Relaxed structures: PbHfO3/PbHf0.75Sn0.25O3 on PbHfO3(001)

Each layer is strained to the substrate's lattice, and an alloy is one ordered cell. In a superlattice, the layers' middles were held while the interfaces relaxed.

Bulk PbHf0.75Sn0.25O3, strained in its (001) plane, started from a⁻a⁻c⁻ tilts (PbHf0.75Sn0.25O3), relaxed in r2SCAN:
{"group": "P-1", "cell": {"a": 5.814, "b": 5.814, "c": 8.175, "alpha": 90.01, "beta": 90.02, "gamma": 90.0}, "sites": [["Hf", "1a", 0, 0, 0], ["Hf", "1b", 0, 0, 0.5], ["Hf", "1e", 0.5, 0.5, 0], ["O", "2i", 0.004, 0.937, 0.2503], ["O", "2i", 0.22, 0.2803, 0.0342], ["O", "2i", 0.2318, 0.2706, 0.4639], ["O", "2i", 0.2698, 0.7681, 0.5363], ["O", "2i", 0.2803, 0.7803, 0.9663], ["O", "2i", 0.4953, 0.4357, 0.7488], ["Pb", "2i", 0.008, 0.5079, 0.7485], ["Pb", "2i", 0.4922, 0.0089, 0.2511], ["Sn", "1h", 0.5, 0.5, 0.5]]}

A superlattice of the two layers (21 Hf, 72 O, 24 Pb and 3 Sn atoms), relaxed in r2SCAN:
120
Lattice="5.814 0 0 0 5.814 0 0.0033 -0.0072 49.1743" pbc="T T T"
Hf 0.002 0.003 -0.004
Hf 2.904 2.909 0.006
O 4.189 1.285 0.281
O 4.529 4.193 0.279
O 0.366 0.023 2.043
O 2.532 2.934 2.06
Pb 5.759 2.861 2.052
Pb 2.957 5.765 2.057
O 4.241 1.345 3.793
O 4.468 4.244 3.79
Hf 0.002 -0.001 4.087
Sn 2.907 2.906 4.089
O 1.348 1.568 4.386
O 1.576 4.468 4.383
Pb 2.863 0.045 6.119
O 3.283 2.878 6.122
Pb 0.054 2.951 6.122
O 5.449 5.788 6.128
O 1.281 1.625 7.897
O 1.629 4.53 7.894
Hf 2.908 2.904 8.174
Hf 0.001 5.811 8.174
O 4.187 1.278 8.454
O 4.536 4.183 8.451
O 0.368 0.022 10.22
O 2.534 2.931 10.228
Pb 5.763 2.857 10.226
Pb 2.954 5.763 10.23
O 4.239 1.34 11.967
O 4.471 4.239 11.964
Sn 2.909 2.903 12.261
Hf 0.002 5.81 12.261
O 1.347 1.567 12.558
O 1.578 4.466 12.555
Pb 2.864 0.043 14.292
Pb 0.054 2.949 14.296
O 3.284 2.875 14.295
O 5.449 5.784 14.302
O 1.281 1.623 16.073
O 1.63 4.529 16.07
Hf 2.909 2.902 16.349
Hf 0.002 5.809 16.349
O 4.188 1.276 16.628
O 4.537 4.181 16.625
O 0.367 0.018 18.397
O 2.536 2.93 18.403
Pb 5.765 2.858 18.402
Pb 2.955 5.76 18.405
O 4.237 1.335 20.145
O 4.474 4.235 20.14
Sn 2.911 2.902 20.436
Hf 0.003 5.809 20.439
O 1.345 1.568 20.735
O 1.58 4.466 20.731
Pb 2.865 0.048 22.47
O 3.285 2.872 22.467
Pb 0.059 2.954 22.475
O 5.45 5.778 22.484
O 1.629 4.524 24.249
O 1.286 1.617 24.25
Hf 2.913 2.899 24.523
Hf 0.003 5.806 24.532
O 4.189 1.274 24.81
O 4.54 4.178 24.81
O 0.377 0.026 26.586
Pb 5.782 2.841 26.581
O 2.54 2.936 26.577
Pb 2.945 5.747 26.581
O 4.19 1.275 28.353
O 4.535 4.182 28.354
Hf 2.911 2.9 28.636
Hf 0.001 5.807 28.638
O 1.285 1.617 28.919
O 1.628 4.523 28.92
Pb 2.871 0.052 30.69
O 3.285 2.865 30.69
Pb 0.043 2.959 30.69
O 5.441 5.772 30.692
O 1.287 1.615 32.46
O 1.627 4.522 32.46
Hf 2.91 2.9 32.746
Hf 0.003 5.807 32.746
O 4.194 1.277 33.033
O 4.534 4.184 33.033
O 0.381 0.028 34.8
Pb 5.778 2.839 34.8
O 2.533 2.935 34.8
Pb 2.95 5.746 34.8
O 4.194 1.277 36.567
O 4.534 4.184 36.567
Hf 2.91 2.9 36.853
Hf 0.003 5.807 36.853
O 1.287 1.615 37.14
O 1.627 4.522 37.14
Pb 2.871 0.054 38.907
O 3.288 2.864 38.907
Pb 0.043 2.961 38.907
O 5.44 5.771 38.907
O 1.287 1.615 40.675
O 1.627 4.522 40.675
Hf 2.911 2.9 40.961
Hf 0.003 5.807 40.96
O 4.194 1.277 41.246
O 4.534 4.184 41.246
O 0.379 0.027 43.013
Pb 5.779 2.84 43.015
O 2.536 2.935 43.015
Pb 2.949 5.747 43.014
O 4.193 1.277 44.784
O 4.536 4.183 44.785
Hf 0.005 -0.007 45.066
Hf 2.91 2.9 45.069
O 1.285 1.618 45.351
O 1.63 4.525 45.352
Pb 2.876 0.051 47.122
O 3.282 2.865 47.127
Pb 0.039 2.96 47.122
O 5.442 5.772 47.118
O 1.281 1.623 48.893
O 1.63 4.526 48.891
